Relaxed point defects in Ca2SnO4 (Pbam)

Each is one defect in a periodic cell, named by the atoms that it adds and removes. Nearby atoms may have rearranged, and its site needn't be the most stable one. Unless it was free, the lattice is the bulk crystal's, which may come from another functional.

N in place of one O atom (Ca24NO47Sn12, charge +1, atomic moments summing to 1.4 μB), loosely relaxed in r2SCAN:
84
Lattice="5.7442 -9.7152 0 5.7442 9.7152 0 5.7442 0 9.7996" pbc="T T T"
O 7.828 -6.743 1.609
Sn 8.62 -4.855 1.637
O 3.664 -2.997 1.64
O 9.407 -2.977 1.624
O 6.516 -1.876 1.619
Sn 5.741 0.001 1.615
O 4.99 1.888 1.633
O 10.722 1.868 1.627
O 7.85 2.98 1.63
Sn 8.626 4.848 1.643
O 6.541 7.865 1.624
Sn 11.431 -0.022 1.764
O 4.43 -0.461 3.24
O 7.055 0.46 3.24
Ca 6.15 -6.621 3.273
O 9.924 -5.329 3.255
O 7.309 -4.395 3.254
Ca 5.342 -3.104 3.264
Ca 11.086 -3.111 3.273
Ca 8.197 -1.784 3.263
O 10.148 -0.476 3.316
O 12.785 0.463 3.308
Ca 3.275 1.765 3.26
Ca 9.009 1.774 3.279
Ca 6.15 3.1 3.264
O 9.928 4.38 3.272
O 7.313 5.326 3.264
Ca 8.223 7.946 3.279
Sn 5.745 0 4.848
O 7.837 -6.732 4.893
Sn 8.618 -4.862 4.892
O 9.397 -2.991 4.894
O 6.514 -1.877 4.894
O 12.258 -1.876 4.901
Sn 11.488 0.001 4.948
O 4.963 1.871 4.888
O 10.707 1.871 4.907
O 7.836 2.983 4.902
Sn 8.618 4.853 4.902
O 9.397 6.724 4.902
Ca 9.01 -7.941 6.516
O 9.928 -5.335 6.523
O 7.313 -4.39 6.53
Ca 11.086 -3.104 6.531
Ca 8.223 -1.769 6.516
Ca 13.941 -1.784 6.532
O 4.403 -0.476 6.479
O 7.041 0.463 6.488
Ca 9.019 1.765 6.536
Ca 6.15 3.095 6.522
Ca 11.894 3.1 6.531
O 9.924 4.386 6.539
O 7.309 5.321 6.54
Ca 11.087 6.604 6.522
O 10.174 -0.461 6.556
O 12.8 0.46 6.555
Sn 5.687 -0.022 8.031
O 10.722 -7.847 8.168
Sn 8.626 -4.866 8.152
O 9.408 -2.997 8.155
O 6.541 -1.851 8.171
O 12.26 -1.875 8.176
Sn 11.485 0.002 8.179
O 10.734 1.889 8.162
O 7.828 2.973 8.187
O 13.594 2.98 8.165
Sn 8.62 4.861 8.157
O 9.407 6.739 8.171
Ca 11.866 -6.529 9.798
O 9.921 -5.317 9.797
O 13.066 -4.379 9.797
Ca 11.1 -3.101 9.797
Ca 8.255 -1.884 9.797
Ca 13.955 -1.765 9.798
O 16.003 -0.458 9.797
O 10.128 -0.437 9.797
N 6.968 0.474 9.798
O 12.804 0.461 9.797
Ca 14.77 1.768 9.798
Ca 9.128 1.879 9.797
Ca 11.93 3.114 9.798
O 9.921 4.374 9.797
O 13.069 5.34 9.797
Ca 11.09 6.621 9.798

N in place of one O atom (Ca24NO47Sn12, charge +3), loosely relaxed in r2SCAN:
84
Lattice="5.7442 -9.7152 0 5.7442 9.7152 0 5.7442 0 9.7996" pbc="T T T"
Ca 2.539 -1.848 0.006
O 7.303 -4.494 0.074
O 4.113 4.316 0.065
O 7.564 -7.306 1.587
Sn 8.661 -4.72 1.623
O 3.667 -2.986 1.629
O 9.445 -2.881 1.609
O 6.542 -1.889 1.604
Sn 5.768 -0.006 1.598
Sn 11.285 -0.038 1.639
O 10.6 1.844 1.613
O 5.042 1.895 1.61
O 7.828 3.009 1.613
Sn 8.614 4.868 1.624
O 6.533 7.946 1.586
N 1.794 0.947 1.653
O 7.227 -9.122 3.115
O 9.87 -5.38 3.174
O 7.295 -4.497 3.151
Ca 5.345 -3.112 3.241
O 4.475 -0.454 3.225
O 7.087 0.45 3.23
Ca 6.176 3.138 3.249
Ca 8.264 7.998 3.237
Ca 6.086 -6.624 3.292
Ca 11.121 -3.068 3.254
Ca 8.199 -1.727 3.263
O 10.193 -0.468 3.311
Ca 3.431 1.814 3.273
Ca 8.974 1.802 3.271
O 9.907 4.382 3.26
O 7.298 5.342 3.253
O 9.397 -3.016 4.841
O 12.278 -1.804 4.838
Sn 5.768 -0.007 4.815
O 7.829 -6.738 4.863
Sn 8.605 -4.877 4.877
O 6.518 -1.893 4.887
O 5.007 1.872 4.904
O 10.708 1.85 4.883
O 7.83 2.994 4.905
Sn 8.607 4.861 4.89
O 9.393 6.721 4.884
Sn 11.389 -0.023 5.011
O 4.353 -0.499 6.412
Ca 8.987 -7.934 6.487
O 9.915 -5.344 6.499
O 7.306 -4.373 6.501
Ca 11.07 -3.129 6.517
Ca 8.204 -1.791 6.513
Ca 13.922 -1.82 6.509
O 7.012 0.456 6.503
O 12.77 0.46 6.519
Ca 9 1.77 6.539
Ca 6.15 3.089 6.52
Ca 11.888 3.094 6.523
O 9.909 4.364 6.54
Ca 11.066 6.574 6.499
O 10.134 -0.479 6.57
O 7.303 5.318 6.554
Sn 5.578 -0.055 7.941
Sn 8.614 -4.852 8.138
O 9.405 -2.992 8.141
O 12.258 -1.893 8.15
O 10.743 1.88 8.141
O 13.583 2.996 8.134
O 10.735 -7.882 8.178
O 6.565 -1.759 8.217
Sn 11.496 -0.007 8.181
O 7.814 2.926 8.217
Sn 8.608 4.811 8.157
O 9.403 6.688 8.188
O 15.979 -0.46 9.707
Ca 11.792 -6.555 9.77
O 9.901 -5.312 9.775
Ca 11.103 -3.111 9.789
Ca 13.948 -1.723 9.758
O 10.165 -0.447 9.774
O 12.823 0.445 9.777
Ca 9.184 1.8 9.789
Ca 14.712 1.794 9.769
Ca 11.925 3.146 9.782
O 13.051 5.368 9.776
Ca 11.114 6.652 9.773

N in place of one O atom (Ca24NO47Sn12, charge +2, atomic moments summing to 0.7 μB), loosely relaxed in r2SCAN:
84
Lattice="5.7442 -9.7152 0 5.7442 9.7152 0 5.7442 0 9.7996" pbc="T T T"
O 4.194 -5.372 0
O 7.341 -4.392 0
Ca 8.225 -1.763 0.001
O 10.192 -0.457 0.001
Ca 9.064 1.744 0.001
Ca 3.429 2.14 0.003
Ca 6.239 3.122 0.001
O 4.205 4.403 -0.001
O 7.336 5.28 0
Ca 5.286 6.592 -0.001
O 7.847 -6.705 1.643
O 3.709 -3.025 1.618
O 9.389 -2.962 1.636
O 6.487 -1.837 1.587
O 5.021 1.831 1.617
O 10.734 1.867 1.633
O 7.855 2.939 1.643
O 6.502 7.809 1.635
Sn 8.618 -4.827 1.66
Sn 11.465 -0.03 1.686
Sn 8.663 4.802 1.657
Sn 5.925 0.068 1.796
Ca 8.245 7.96 3.231
Ca 6.178 -6.62 3.27
O 9.945 -5.316 3.252
O 7.327 -4.36 3.273
Ca 5.36 -3.089 3.276
Ca 11.115 -3.119 3.272
Ca 8.246 -1.795 3.305
O 4.512 -0.469 3.255
O 10.184 -0.474 3.283
O 12.819 0.446 3.267
O 7.167 0.458 3.337
Ca 3.287 1.737 3.252
Ca 9.078 1.795 3.3
Ca 6.173 3.139 3.293
O 9.954 4.365 3.275
O 7.346 5.309 3.253
O 7.864 -6.725 4.882
Sn 8.644 -4.858 4.897
O 9.418 -2.985 4.918
O 6.549 -1.882 4.913
O 12.294 -1.88 4.884
Sn 5.776 -0.011 4.935
Sn 11.518 -0.012 4.864
O 5.008 1.86 4.87
O 10.752 1.861 4.927
O 7.866 2.988 4.917
Sn 8.643 4.856 4.902
O 9.42 6.727 4.881
Ca 9.076 -7.919 6.499
O 9.954 -5.349 6.523
O 7.347 -4.41 6.545
Ca 11.102 -3.089 6.52
Ca 13.988 -1.8 6.494
O 4.432 -0.474 6.51
O 10.256 -0.47 6.542
O 7.07 0.446 6.528
O 12.911 0.458 6.459
Ca 6.176 3.091 6.529
Ca 11.915 3.136 6.506
O 9.945 4.399 6.547
O 7.326 5.355 6.526
Ca 11.116 6.589 6.524
Ca 8.241 -1.748 6.576
Ca 9.029 1.728 6.555
Sn 11.665 0.068 8.001
Sn 8.663 -4.913 8.141
Sn 5.712 -0.036 8.105
Sn 8.617 4.886 8.139
O 10.725 -7.849 8.162
O 9.453 -3.026 8.179
O 6.491 -1.917 8.16
O 12.231 -1.836 8.211
O 10.766 1.832 8.185
O 13.598 2.939 8.157
O 7.846 3.009 8.159
O 9.388 6.753 8.163
O 8.359 0.049 9.715
Ca 11.895 -6.611 9.798
Ca 11.139 -3.221 9.798
Ca 8.086 -2.177 9.796
N 7.057 0.43 9.776
O 12.711 0.451 9.798

N in place of one O atom (Ca64NO127Sn32, charge -1), relaxed in r2SCAN:
224
Lattice="11.4883 -9.7152 0 11.4883 9.7152 0 0 -9.7152 13.0662" pbc="T T T"
Ca 11.914 -6.7 0
O 9.927 -5.331 -0.001
O 15.678 -5.31 0.001
O 7.309 -4.389 -0.001
O 13.064 -4.38 0
Ca 5.331 -3.085 0
Ca 11.09 -3.116 -0.001
Ca 16.829 -3.096 0
Ca 8.217 -1.773 -0.001
Ca 13.954 -1.763 0
Ca 19.697 -1.765 0
Ca 2.449 -1.725 0.001
O 4.482 -0.496 0
O 10.181 -0.469 0
O 15.914 -0.467 0
O 21.603 -0.477 0.001
N 1.338 0.498 0
O 7.07 0.463 0
O 12.794 0.467 0
O 18.519 0.475 0
Ca 20.517 1.741 -0.001
Ca 3.279 1.763 0
Ca 9.02 1.763 0
Ca 14.76 1.767 0
Ca 6.142 3.092 0
Ca 11.889 3.097 0
Ca 17.636 3.094 0
O 9.916 4.379 0
O 15.662 4.387 0
O 7.299 5.315 0
O 13.042 5.308 0
Ca 11.081 6.639 0
Sn 11.54 -9.696 1.584
O 7.826 -6.733 1.635
Sn 8.622 -4.868 1.63
Sn 14.362 -4.848 1.635
O 3.652 -2.986 1.638
O 9.4 -2.99 1.633
O 15.141 -2.974 1.636
O 20.868 -2.994 1.637
O 6.536 -1.88 1.638
O 12.266 -1.876 1.633
O 18.006 -1.872 1.637
Sn 5.754 -0.006 1.631
Sn 11.486 -0.003 1.634
Sn 17.225 0.001 1.633
O 4.979 1.869 1.64
O 10.708 1.872 1.635
O 16.445 1.874 1.636
O 7.834 2.978 1.635
O 13.578 2.982 1.636
Sn 8.611 4.852 1.633
Sn 14.351 4.862 1.632
O 10.674 -7.822 1.667
O 13.593 -6.711 1.655
O 12.251 7.793 1.663
O 10.195 -10.184 3.259
O 12.809 -9.251 3.307
Ca 9.022 -7.967 3.264
Ca 14.757 -7.963 3.257
Ca 6.147 -6.621 3.267
Ca 11.884 -6.623 3.263
Ca 17.631 -6.62 3.268
O 4.176 -5.33 3.268
O 9.923 -5.317 3.275
O 15.676 -5.312 3.272
O 7.308 -4.391 3.267
O 13.056 -4.373 3.273
O 18.79 -4.398 3.268
Ca 5.337 -3.096 3.265
Ca 11.083 -3.097 3.269
Ca 16.831 -3.094 3.269
Ca 2.457 -1.758 3.261
Ca 8.214 -1.769 3.268
Ca 13.954 -1.764 3.27
Ca 19.712 -1.751 3.261
O 4.446 -0.478 3.265
O 10.18 -0.471 3.268
O 15.918 -0.467 3.269
O 7.059 0.461 3.271
O 12.793 0.466 3.267
O 18.531 0.468 3.268
Ca 9.018 1.761 3.268
Ca 14.76 1.764 3.269
Ca 11.889 3.095 3.269
O 9.917 4.38 3.269
O 13.048 5.311 3.275
Ca 11.081 6.622 3.265
O 12.264 -11.6 4.91
Sn 11.486 -9.72 4.884
O 10.704 -7.84 4.909
O 16.451 -7.845 4.898
O 7.832 -6.733 4.903
O 13.583 -6.729 4.9
Sn 2.869 -4.859 4.9
Sn 8.613 -4.859 4.899
Sn 14.36 -4.856 4.899
Sn 20.1 -4.859 4.898
O 3.65 -2.985 4.9
O 9.393 -2.983 4.904
O 15.139 -2.979 4.905
O 20.875 -2.984 4.901
O 6.525 -1.878 4.903
O 12.265 -1.876 4.901
O 18.012 -1.874 4.899
Sn 5.743 -0.004 4.896
Sn 11.486 -0.001 4.906
Sn 17.229 -0.001 4.9
O 10.705 1.873 4.899
O 16.448 1.873 4.903
O 7.833 2.98 4.901
O 13.58 2.979 4.905
Ca 11.083 -12.813 6.53
Ca 8.212 -11.477 6.531
Ca 13.953 -11.477 6.529
O 10.176 -10.185 6.533
O 15.924 -10.186 6.531
O 7.048 -9.248 6.533
O 12.792 -9.25 6.537
Ca 9.018 -7.955 6.531
Ca 14.758 -7.957 6.527
Ca 6.144 -6.622 6.534
Ca 11.89 -6.623 6.53
Ca 17.632 -6.622 6.532
O 4.18 -5.325 6.533
O 9.92 -5.327 6.536
O 15.668 -5.325 6.534
O 21.409 -5.327 6.53
O 1.563 -4.392 6.534
O 7.304 -4.392 6.533
O 13.051 -4.391 6.533
O 18.792 -4.392 6.532
Ca 5.339 -3.096 6.532
Ca 11.083 -3.097 6.536
Ca 16.827 -3.096 6.534
Ca 8.212 -1.762 6.536
Ca 13.953 -1.762 6.538
O 10.176 -0.469 6.534
O 15.923 -0.471 6.535
O 7.048 0.467 6.533
O 12.792 0.466 6.529
Ca 9.018 1.76 6.535
Ca 14.758 1.758 6.539
Ca 11.889 3.092 6.537
O 9.393 -12.699 8.161
O 12.265 -11.592 8.165
Sn 5.742 -9.719 8.17
Sn 11.486 -9.717 8.16
Sn 17.229 -9.717 8.166
O 4.962 -7.844 8.168
O 10.706 -7.842 8.167
O 16.448 -7.843 8.163
O 2.094 -6.729 8.167
O 7.833 -6.736 8.165
O 13.58 -6.737 8.162
O 19.32 -6.733 8.163
Sn 2.872 -4.856 8.168
Sn 8.611 -4.86 8.167
Sn 14.358 -4.859 8.167
Sn 20.102 -4.859 8.166
O 3.652 -2.98 8.162
O 9.386 -2.984 8.165
O 15.138 -2.985 8.167
O 6.524 -1.874 8.167
O 12.264 -1.884 8.156
O 18.012 -1.878 8.163
Sn 11.485 -0.004 8.182
O 10.704 1.875 8.157
Ca 11.884 -16.338 9.804
O 9.923 -15.032 9.79
O 13.056 -14.089 9.793
Ca 11.083 -12.812 9.796
Ca 8.214 -11.484 9.797
Ca 13.954 -11.48 9.797
O 4.445 -10.193 9.801
O 10.18 -10.186 9.798
O 15.918 -10.182 9.797
O 7.059 -9.254 9.795
O 12.793 -9.249 9.799
O 18.531 -9.248 9.799
Ca 3.268 -7.963 9.809
Ca 9.018 -7.955 9.798
Ca 14.76 -7.952 9.797
Ca 20.51 -7.967 9.801
Ca 6.143 -6.62 9.798
Ca 11.889 -6.621 9.797
Ca 17.635 -6.621 9.799
O 4.188 -5.312 9.795
O 9.917 -5.335 9.797
O 15.664 -5.33 9.799
O 7.302 -4.398 9.797
O 13.048 -4.404 9.792
O 18.796 -4.391 9.799
Ca 5.343 -3.095 9.797
Ca 11.081 -3.093 9.801
Ca 16.825 -3.095 9.801
Ca 8.223 -1.752 9.806
Ca 13.945 -1.758 9.807
O 10.195 -0.469 9.808
O 12.808 0.464 9.76
Sn 8.621 -14.583 11.435
Sn 14.362 -14.564 11.433
O 9.399 -12.705 11.432
O 15.142 -12.69 11.431
O 6.536 -11.596 11.427
O 12.266 -11.592 11.432
O 18.005 -11.588 11.43
Sn 5.754 -9.721 11.435
Sn 11.486 -9.718 11.432
Sn 17.225 -9.715 11.434
O 4.978 -7.847 11.426
O 10.708 -7.844 11.431
O 16.444 -7.841 11.43
O 22.161 -7.823 11.399
O 2.105 -6.711 11.411
O 7.834 -6.738 11.431
O 13.578 -6.734 11.431
O 19.314 -6.733 11.43
Sn 8.611 -4.863 11.433
Sn 14.351 -4.853 11.435
O 9.38 -2.994 11.43
O 15.14 -2.986 11.429
O 12.251 -1.923 11.403
Sn 11.539 0.018 11.484

N in place of one O atom (Ca64NO127Sn32, atomic moments summing to 0.7 μB), relaxed in r2SCAN:
224
Lattice="11.4883 -9.7152 0 11.4883 9.7152 0 0 -9.7152 13.0662" pbc="T T T"
Ca 11.866 -6.559 0
O 9.92 -5.304 0
O 15.666 -5.331 0
O 7.309 -4.39 0
O 13.047 -4.379 0
Ca 5.358 -3.104 0
Ca 11.079 -3.077 0
Ca 16.826 -3.096 0
Ca 2.508 -1.81 0
Ca 8.217 -1.759 0
Ca 13.954 -1.763 0
Ca 19.692 -1.768 0
O 4.458 -0.477 0
O 10.184 -0.468 0
O 15.918 -0.471 0
O 21.622 -0.47 0
N 1.334 0.442 0
O 7.062 0.468 0
O 12.794 0.468 0
O 18.525 0.47 0
Ca 3.335 1.798 -0.001
Ca 9.025 1.762 0
Ca 14.761 1.757 0
Ca 20.5 1.753 0
Ca 6.166 3.104 0
Ca 11.891 3.097 0
Ca 17.635 3.091 0
O 9.924 4.39 0
O 15.67 4.384 0
O 7.31 5.327 0
O 13.061 5.327 -0.001
Ca 11.083 6.627 0
Sn 11.469 -9.71 1.641
O 10.698 -7.82 1.632
O 7.832 -6.727 1.634
O 13.572 -6.733 1.62
Sn 8.612 -4.854 1.636
Sn 14.356 -4.858 1.634
O 3.662 -2.994 1.636
O 9.394 -2.98 1.636
O 15.137 -2.985 1.633
O 20.884 -2.984 1.637
O 6.531 -1.877 1.636
O 12.267 -1.872 1.634
O 18.005 -1.875 1.635
Sn 5.753 -0.003 1.633
Sn 11.489 0.002 1.634
Sn 17.226 -0.001 1.633
O 4.982 1.876 1.638
O 10.709 1.875 1.633
O 16.447 1.873 1.635
O 7.841 2.984 1.634
O 13.579 2.979 1.633
Sn 14.364 4.85 1.635
Sn 8.619 4.858 1.635
O 12.272 7.839 1.626
O 10.176 -10.181 3.269
O 12.784 -9.245 3.292
Ca 14.757 -7.959 3.259
Ca 9.014 -7.947 3.267
Ca 6.144 -6.621 3.267
Ca 11.887 -6.623 3.269
Ca 17.635 -6.619 3.269
O 4.178 -5.329 3.27
O 9.921 -5.322 3.268
O 15.663 -5.328 3.263
O 7.306 -4.389 3.268
O 13.05 -4.392 3.264
O 18.795 -4.39 3.266
Ca 5.342 -3.096 3.27
Ca 11.083 -3.096 3.266
Ca 16.827 -3.096 3.266
Ca 2.466 -1.756 3.264
Ca 8.215 -1.761 3.27
Ca 13.955 -1.762 3.266
Ca 19.698 -1.762 3.265
O 4.439 -0.468 3.263
O 10.181 -0.468 3.264
O 15.921 -0.469 3.268
O 7.054 0.466 3.269
O 12.794 0.468 3.266
O 18.536 0.469 3.265
Ca 9.019 1.762 3.266
Ca 14.761 1.759 3.269
Ca 11.89 3.095 3.267
O 9.924 4.389 3.269
O 13.054 5.323 3.263
Ca 11.087 6.619 3.267
O 12.265 -11.591 4.902
Sn 11.487 -9.713 4.908
O 10.701 -7.84 4.904
O 16.448 -7.843 4.897
O 7.832 -6.73 4.901
O 13.579 -6.733 4.898
Sn 2.869 -4.857 4.901
Sn 8.613 -4.857 4.901
Sn 14.358 -4.86 4.899
Sn 20.102 -4.857 4.9
O 3.649 -2.983 4.9
O 9.394 -2.983 4.901
O 15.137 -2.986 4.898
O 20.882 -2.983 4.899
O 6.522 -1.874 4.901
O 12.266 -1.875 4.898
O 18.009 -1.874 4.899
Sn 5.742 0 4.9
Sn 11.486 -0.001 4.898
Sn 17.23 0 4.9
O 10.706 1.873 4.898
O 16.45 1.873 4.901
O 7.835 2.984 4.899
O 13.578 2.984 4.9
Ca 11.083 -12.811 6.533
Ca 8.212 -11.478 6.531
Ca 13.954 -11.478 6.534
O 10.178 -10.184 6.536
O 15.922 -10.185 6.533
O 7.048 -9.247 6.533
O 12.794 -9.247 6.541
Ca 9.016 -7.953 6.534
Ca 14.761 -7.954 6.531
Ca 6.144 -6.62 6.533
Ca 11.888 -6.621 6.534
Ca 17.632 -6.62 6.533
O 4.177 -5.325 6.534
O 9.921 -5.325 6.534
O 15.666 -5.325 6.532
O 21.41 -5.325 6.532
O 1.562 -4.391 6.534
O 7.306 -4.388 6.534
O 13.05 -4.391 6.531
O 18.795 -4.388 6.532
Ca 5.339 -3.095 6.534
Ca 11.083 -3.096 6.533
Ca 16.827 -3.095 6.532
Ca 8.212 -1.762 6.535
Ca 13.954 -1.763 6.532
O 10.178 -0.469 6.53
O 15.922 -0.47 6.533
O 7.048 0.469 6.533
O 12.794 0.468 6.525
Ca 9.016 1.762 6.532
Ca 14.761 1.761 6.534
Ca 11.888 3.094 6.532
O 9.394 -12.698 8.165
O 15.137 -12.701 8.168
O 12.266 -11.59 8.168
Sn 5.742 -9.715 8.166
Sn 11.486 -9.716 8.168
Sn 17.23 -9.716 8.166
O 4.96 -7.842 8.169
O 10.706 -7.842 8.168
O 16.45 -7.842 8.165
O 2.091 -6.733 8.167
O 7.835 -6.731 8.166
O 13.579 -6.731 8.166
O 19.321 -6.73 8.165
Sn 2.869 -4.86 8.166
Sn 8.614 -4.857 8.167
Sn 14.358 -4.857 8.165
Sn 20.102 -4.857 8.165
O 9.394 -2.983 8.168
O 15.137 -2.983 8.167
O 6.521 -1.874 8.167
O 12.264 -1.876 8.164
O 18.011 -1.874 8.164
Sn 11.487 0.001 8.158
O 10.701 1.875 8.162
Ca 11.887 -16.339 9.797
O 9.921 -15.038 9.798
O 13.05 -14.108 9.801
Ca 11.083 -12.811 9.799
Ca 8.215 -11.477 9.796
Ca 13.955 -11.477 9.8
O 4.438 -10.184 9.803
O 10.181 -10.183 9.802
O 15.921 -10.185 9.798
O 7.054 -9.249 9.797
O 12.794 -9.247 9.799
O 18.535 -9.246 9.8
Ca 3.268 -7.959 9.806
Ca 9.019 -7.953 9.799
Ca 14.761 -7.956 9.797
Ca 20.502 -7.947 9.799
Ca 6.147 -6.619 9.798
Ca 11.889 -6.621 9.799
Ca 17.632 -6.621 9.799
O 4.174 -5.328 9.803
O 9.924 -5.326 9.798
O 15.666 -5.329 9.796
O 7.307 -4.39 9.8
O 13.054 -4.392 9.802
O 18.794 -4.389 9.797
Ca 5.339 -3.096 9.799
Ca 11.086 -3.096 9.799
Ca 16.83 -3.096 9.796
Ca 8.21 -1.762 9.801
Ca 13.954 -1.756 9.803
O 10.176 -0.466 9.797
O 12.784 0.47 9.774
O 10.698 -17.535 11.435
O 13.571 -16.448 11.445
Sn 8.613 -14.569 11.43
Sn 14.356 -14.573 11.432
O 9.394 -12.695 11.43
O 15.137 -12.7 11.433
O 6.531 -11.593 11.43
O 12.267 -11.587 11.432
O 18.005 -11.591 11.431
Sn 5.753 -9.718 11.432
Sn 11.489 -9.713 11.432
Sn 17.226 -9.717 11.433
O 4.982 -7.839 11.429
O 10.709 -7.84 11.433
O 16.447 -7.842 11.431
O 7.841 -6.731 11.432
O 13.579 -6.736 11.432
O 19.32 -6.727 11.432
Sn 8.619 -4.857 11.431
Sn 14.364 -4.866 11.431
O 9.395 -2.984 11.429
O 15.151 -2.994 11.43
O 12.272 -1.876 11.441
Sn 11.469 0.005 11.425
